Relaxed surfaces of IrCu2 (P-3m1)

Miller indices refer to the conventional cell with roughly a = 2.6 Å, c = 6.4 Å. A slab's termination, or an adsorbate's site, needn't be the most stable one. Unless it was free, the lattice is the bulk crystal's, which may come from another functional.

A (0001) slab (4 Cu and 2 Ir atoms), relaxed in RPBE with the first 3 atoms held:
6
Lattice="2.6783 0 0 -1.3391 2.3195 0 0 0 25.0234" pbc="T T F"
Cu 0 1.546 5.942
Cu 1.339 0.773 7.974
Ir 0 0 10.164
Cu 0 1.546 12.346
Cu 1.339 0.773 14.413
Ir 0 0 16.569

A (0001) slab with H added as an adsorbate (28 Cu, 1 H and 14 Ir atoms), relaxed in RPBE with the first 21 atoms held:
43
Lattice="-1.3391 6.9584 0 -6.6957 2.3195 0 0 0 25.0234" pbc="T T F"
Cu -2.678 1.546 5.942
Cu -6.696 3.866 5.942
Cu -4.017 3.866 5.942
Cu -1.339 3.866 5.942
Cu -5.357 6.185 5.942
Cu -2.678 6.185 5.942
Cu -6.696 8.505 5.942
Cu -1.339 0.773 7.974
Cu -5.357 3.093 7.974
Cu -2.678 3.093 7.974
Cu -6.696 5.412 7.974
Cu -4.017 5.412 7.974
Cu -1.339 5.412 7.974
Cu -5.357 7.732 7.974
Ir 0 0 10.164
Ir -4.017 2.319 10.164
Ir -1.339 2.319 10.164
Ir -5.357 4.639 10.164
Ir -2.678 4.639 10.164
Ir -6.696 6.958 10.164
Ir -4.017 6.958 10.164
Cu -6.699 3.865 12.349
Cu -4.015 3.863 12.349
Cu -1.344 3.863 12.348
Cu -5.355 6.188 12.349
Cu -2.678 6.191 12.348
Cu -6.69 8.502 12.348
Cu -2.678 1.546 12.357
Cu -1.353 0.778 14.438
Cu -5.357 3.09 14.403
Cu -2.676 3.078 14.438
Cu -6.698 5.414 14.403
Cu -4.015 5.413 14.403
Cu -1.339 5.412 14.401
Cu -5.346 7.741 14.438
Ir -5.357 4.639 16.547
Ir -4.051 2.344 16.631
Ir -1.301 2.336 16.631
Ir -2.677 4.644 16.556
Ir -4.022 6.917 16.631
Ir -6.701 6.957 16.556
Ir -8.031 9.274 16.556
H -2.678 1.546 17.638

A (0001) slab with H added as an adsorbate (28 Cu, 1 H and 14 Ir atoms), relaxed in RPBE with the first 21 atoms held:
43
Lattice="-1.3391 6.9584 0 -6.6957 2.3195 0 0 0 25.0234" pbc="T T F"
Cu -2.678 1.546 5.942
Cu -6.696 3.866 5.942
Cu -4.017 3.866 5.942
Cu -1.339 3.866 5.942
Cu -5.357 6.185 5.942
Cu -2.678 6.185 5.942
Cu -6.696 8.505 5.942
Cu -1.339 0.773 7.974
Cu -5.357 3.093 7.974
Cu -2.678 3.093 7.974
Cu -6.696 5.412 7.974
Cu -4.017 5.412 7.974
Cu -1.339 5.412 7.974
Cu -5.357 7.732 7.974
Ir 0 0 10.164
Ir -4.017 2.319 10.164
Ir -1.339 2.319 10.164
Ir -5.357 4.639 10.164
Ir -2.678 4.639 10.164
Ir -6.696 6.958 10.164
Ir -4.017 6.958 10.164
Cu -4.017 3.866 12.346
Cu -1.34 3.867 12.345
Cu -5.357 6.184 12.345
Cu -6.694 8.505 12.345
Cu -2.67 1.542 12.358
Cu -6.703 3.861 12.358
Cu -2.679 6.194 12.358
Cu -5.364 3.084 14.408
Cu -2.667 3.09 14.408
Cu -6.702 5.406 14.408
Cu -4.021 5.423 14.408
Cu -1.341 5.42 14.408
Cu -5.348 7.729 14.408
Cu -1.339 0.773 14.481
Ir -4.016 2.322 16.546
Ir -5.355 4.636 16.546
Ir -2.682 4.639 16.546
Ir -6.696 6.958 16.546
Ir -1.337 2.363 16.648
Ir -4.056 6.939 16.648
Ir -7.998 9.254 16.648
H -1.339 0.773 17.651

A (0001) slab with CO added as an adsorbate (1 C, 28 Cu, 14 Ir and 1 O atoms), relaxed in RPBE with the first 21 atoms held:
44
Lattice="-1.3391 6.9584 0 -6.6957 2.3195 0 0 0 25.0234" pbc="T T F"
Cu -2.678 1.546 5.942
Cu -6.696 3.866 5.942
Cu -4.017 3.866 5.942
Cu -1.339 3.866 5.942
Cu -5.357 6.185 5.942
Cu -2.678 6.185 5.942
Cu -6.696 8.505 5.942
Cu -1.339 0.773 7.974
Cu -5.357 3.093 7.974
Cu -2.678 3.093 7.974
Cu -6.696 5.412 7.974
Cu -4.017 5.412 7.974
Cu -1.339 5.412 7.974
Cu -5.357 7.732 7.974
Ir 0 0 10.164
Ir -4.017 2.319 10.164
Ir -1.339 2.319 10.164
Ir -5.357 4.639 10.164
Ir -2.678 4.639 10.164
Ir -6.696 6.958 10.164
Ir -4.017 6.958 10.164
Cu -2.679 1.547 12.347
Cu -4.017 3.866 12.347
Cu -1.339 3.865 12.347
Cu -5.357 6.185 12.344
Cu -6.697 3.857 12.358
Cu -2.671 6.188 12.358
Cu -6.703 8.51 12.358
Cu -1.313 0.761 14.444
Cu -5.38 3.075 14.445
Cu -2.678 3.092 14.394
Cu -6.695 5.402 14.402
Cu -4.01 5.417 14.402
Cu -1.342 5.44 14.445
Cu -5.365 7.735 14.402
Ir -4.006 2.319 16.56
Ir -1.344 2.328 16.56
Ir -5.358 4.647 16.552
Ir -2.683 4.629 16.56
Ir -6.686 6.956 16.551
Ir -4.023 6.951 16.551
Ir -8.034 9.277 17.056
C -6.693 2.321 18.875
O -6.692 2.323 20.038

A (0001) slab with CO added as an adsorbate (1 C, 28 Cu, 14 Ir and 1 O atoms), relaxed in RPBE with the first 21 atoms held:
44
Lattice="-1.3391 6.9584 0 -6.6957 2.3195 0 0 0 25.0234" pbc="T T F"
Cu -2.678 1.546 5.942
Cu -6.696 3.866 5.942
Cu -4.017 3.866 5.942
Cu -1.339 3.866 5.942
Cu -5.357 6.185 5.942
Cu -2.678 6.185 5.942
Cu -6.696 8.505 5.942
Cu -1.339 0.773 7.974
Cu -5.357 3.093 7.974
Cu -2.678 3.093 7.974
Cu -6.696 5.412 7.974
Cu -4.017 5.412 7.974
Cu -1.339 5.412 7.974
Cu -5.357 7.732 7.974
Ir 0 0 10.164
Ir -4.017 2.319 10.164
Ir -1.339 2.319 10.164
Ir -5.357 4.639 10.164
Ir -2.678 4.639 10.164
Ir -6.696 6.958 10.164
Ir -4.017 6.958 10.164
Cu -6.704 3.868 12.347
Cu -4.015 3.858 12.347
Cu -1.345 3.86 12.348
Cu -5.351 6.192 12.347
Cu -2.68 6.193 12.348
Cu -6.688 8.502 12.348
Cu -2.678 1.546 12.361
Cu -1.365 0.78 14.446
Cu -5.362 3.1 14.394
Cu -2.671 3.068 14.446
Cu -6.687 5.413 14.394
Cu -4.021 5.404 14.394
Cu -1.339 5.413 14.391
Cu -5.338 7.751 14.446
Ir -2.679 4.66 16.529
Ir -6.713 6.949 16.529
Ir -8.017 9.269 16.53
Ir -5.357 4.64 16.559
Ir -4.047 2.347 16.681
Ir -1.301 2.333 16.681
Ir -4.026 6.92 16.683
C -2.678 1.545 18.088
O -2.678 1.547 19.285

A (0001) slab with CO added as an adsorbate (1 C, 28 Cu, 14 Ir and 1 O atoms), relaxed in RPBE with the first 21 atoms held:
44
Lattice="-1.3391 6.9584 0 -6.6957 2.3195 0 0 0 25.0234" pbc="T T F"
Cu -2.678 1.546 5.942
Cu -6.696 3.866 5.942
Cu -4.017 3.866 5.942
Cu -1.339 3.866 5.942
Cu -5.357 6.185 5.942
Cu -2.678 6.185 5.942
Cu -6.696 8.505 5.942
Cu -1.339 0.773 7.974
Cu -5.357 3.093 7.974
Cu -2.678 3.093 7.974
Cu -6.696 5.412 7.974
Cu -4.017 5.412 7.974
Cu -1.339 5.412 7.974
Cu -5.357 7.732 7.974
Ir 0 0 10.164
Ir -4.017 2.319 10.164
Ir -1.339 2.319 10.164
Ir -5.357 4.639 10.164
Ir -2.678 4.639 10.164
Ir -6.696 6.958 10.164
Ir -4.017 6.958 10.164
Cu -4.017 3.866 12.339
Cu -1.338 3.864 12.343
Cu -5.356 6.186 12.343
Cu -6.697 8.505 12.343
Cu -2.668 1.538 12.36
Cu -6.708 3.861 12.36
Cu -2.676 6.198 12.36
Cu -5.374 3.086 14.396
Cu -2.664 3.08 14.396
Cu -6.7 5.409 14.41
Cu -4.014 5.431 14.396
Cu -1.339 5.417 14.41
Cu -5.351 7.729 14.41
Cu -1.339 0.773 14.506
Ir -4.023 2.33 16.521
Ir -5.345 4.638 16.521
Ir -2.684 4.629 16.521
Ir -6.696 6.958 16.558
Ir -1.337 2.367 16.694
Ir -4.06 6.936 16.694
Ir -7.994 9.252 16.694
C -1.339 0.774 18.097
O -1.339 0.773 19.293

A (0001) slab (28 Cu and 14 Ir atoms), relaxed in RPBE with the first 21 atoms held:
42
Lattice="-1.3391 6.9584 0 -6.6957 2.3195 0 0 0 25.0234" pbc="T T F"
Cu -2.678 1.546 5.942
Cu -6.696 3.866 5.942
Cu -4.017 3.866 5.942
Cu -1.339 3.866 5.942
Cu -5.357 6.185 5.942
Cu -2.678 6.185 5.942
Cu -6.696 8.505 5.942
Cu -1.339 0.773 7.974
Cu -5.357 3.093 7.974
Cu -2.678 3.093 7.974
Cu -6.696 5.412 7.974
Cu -4.017 5.412 7.974
Cu -1.339 5.412 7.974
Cu -5.357 7.732 7.974
Ir 0 0 10.164
Ir -4.017 2.319 10.164
Ir -1.339 2.319 10.164
Ir -5.357 4.639 10.164
Ir -2.678 4.639 10.164
Ir -6.696 6.958 10.164
Ir -4.017 6.958 10.164
Cu -2.678 1.546 12.348
Cu -6.696 3.866 12.348
Cu -4.017 3.866 12.348
Cu -1.339 3.866 12.348
Cu -5.357 6.185 12.348
Cu -2.678 6.185 12.348
Cu -6.695 8.505 12.348
Cu -1.339 0.773 14.416
Cu -5.357 3.092 14.416
Cu -2.678 3.093 14.416
Cu -6.696 5.412 14.416
Cu -4.017 5.412 14.416
Cu -1.339 5.413 14.416
Cu -5.357 7.732 14.416
Ir 0 0 16.583
Ir -4.017 2.319 16.581
Ir -1.339 2.319 16.581
Ir -5.356 4.639 16.58
Ir -2.678 4.639 16.581
Ir -6.696 6.958 16.58
Ir -4.017 6.958 16.58
